Relaxed crystal structures

Rb2La6SnGeTe6 (Fm-3m), relaxed in r2SCAN+rVV10:
{"group": "Fm-3m", "cell": {"a": 13.148}, "sites": [["Rb", "8c", 0.25, 0.25, 0.25], ["La", "24e", 0.245, 0, 0], ["Te", "24d", 0, 0.25, 0.25], ["Ge", "4a", 0, 0, 0], ["Sn", "4b", 0.5, 0.5, 0.5]]}

Rb2PbLa6SnTe6 (Fm-3m), relaxed in r2SCAN+rVV10:
{"group": "Fm-3m", "cell": {"a": 13.245}, "sites": [["Rb", "8c", 0.25, 0.25, 0.25], ["La", "24e", 0.2509, 0, 0], ["Te", "24d", 0, 0.25, 0.25], ["Pb", "4a", 0, 0, 0], ["Sn", "4b", 0.5, 0.5, 0.5]]}

RbSrBi6 (Fm-3m), relaxed in r2SCAN+rVV10:
{"group": "Fm-3m", "cell": {"a": 10.089}, "sites": [["Rb", "4a", 0, 0, 0], ["Sr", "4b", 0.5, 0.5, 0.5], ["Bi", "24d", 0, 0.25, 0.25]]}

RbBaBi6 (Fm-3m), relaxed in r2SCAN+rVV10:
{"group": "Fm-3m", "cell": {"a": 10.186}, "sites": [["Rb", "4a", 0, 0, 0], ["Ba", "4b", 0.5, 0.5, 0.5], ["Bi", "24d", 0, 0.25, 0.25]]}

RbAcTe2 (Fm-3m), relaxed in r2SCAN+rVV10:
{"group": "Fm-3m", "cell": {"a": 8.253}, "sites": [["Rb", "4a", 0, 0, 0], ["Ac", "4b", 0.5, 0.5, 0.5], ["Te", "8c", 0.25, 0.25, 0.25]]}

Rb2HfTaTe6 (Fm-3m), relaxed in r2SCAN+rVV10:
{"group": "Fm-3m", "cell": {"a": 11.108}, "sites": [["Rb", "8c", 0.25, 0.25, 0.25], ["Hf", "4a", 0, 0, 0], ["Ta", "4b", 0.5, 0.5, 0.5], ["Te", "24e", 0.2529, 0, 0]]}

Rb2PaHfTe6 (Fm-3m), relaxed in r2SCAN+rVV10:
{"group": "Fm-3m", "cell": {"a": 11.508}, "sites": [["Rb", "8c", 0.25, 0.25, 0.25], ["Hf", "4a", 0, 0, 0], ["Pa", "4b", 0.5, 0.5, 0.5], ["Te", "24e", 0.2453, 0, 0]]}

CsRbPa2Te6 (Fm-3m), relaxed in r2SCAN+rVV10:
{"group": "Fm-3m", "cell": {"a": 11.809}, "sites": [["Rb", "4a", 0, 0, 0], ["Cs", "4b", 0.5, 0.5, 0.5], ["Pa", "8c", 0.25, 0.25, 0.25], ["Te", "24d", 0, 0.25, 0.25]]}

CsRbPa2Te6 (Fm-3m), relaxed in r2SCAN:
{"group": "Fm-3m", "cell": {"a": 11.873}, "sites": [["Rb", "4a", 0, 0, 0], ["Cs", "4b", 0.5, 0.5, 0.5], ["Pa", "8c", 0.25, 0.25, 0.25], ["Te", "24d", 0, 0.25, 0.25]]}

Rb2PaTiTe6 (Fm-3m), relaxed in r2SCAN+rVV10:
{"group": "Fm-3m", "cell": {"a": 11.317}, "sites": [["Rb", "8c", 0.25, 0.25, 0.25], ["Ti", "4a", 0, 0, 0], ["Pa", "4b", 0.5, 0.5, 0.5], ["Te", "24e", 0.2413, 0, 0]]}

FrRbPa2Te6 (Fm-3m), relaxed in r2SCAN+rVV10:
{"group": "Fm-3m", "cell": {"a": 11.821}, "sites": [["Rb", "4a", 0, 0, 0], ["Fr", "4b", 0.5, 0.5, 0.5], ["Pa", "8c", 0.25, 0.25, 0.25], ["Te", "24d", 0, 0.25, 0.25]]}

Rb2PbAc6SnTe6 (Fm-3m), relaxed in r2SCAN+rVV10:
{"group": "Fm-3m", "cell": {"a": 13.626}, "sites": [["Rb", "8c", 0.25, 0.25, 0.25], ["Ac", "24e", 0.2507, 0, 0], ["Te", "24d", 0, 0.25, 0.25], ["Pb", "4a", 0, 0, 0], ["Sn", "4b", 0.5, 0.5, 0.5]]}
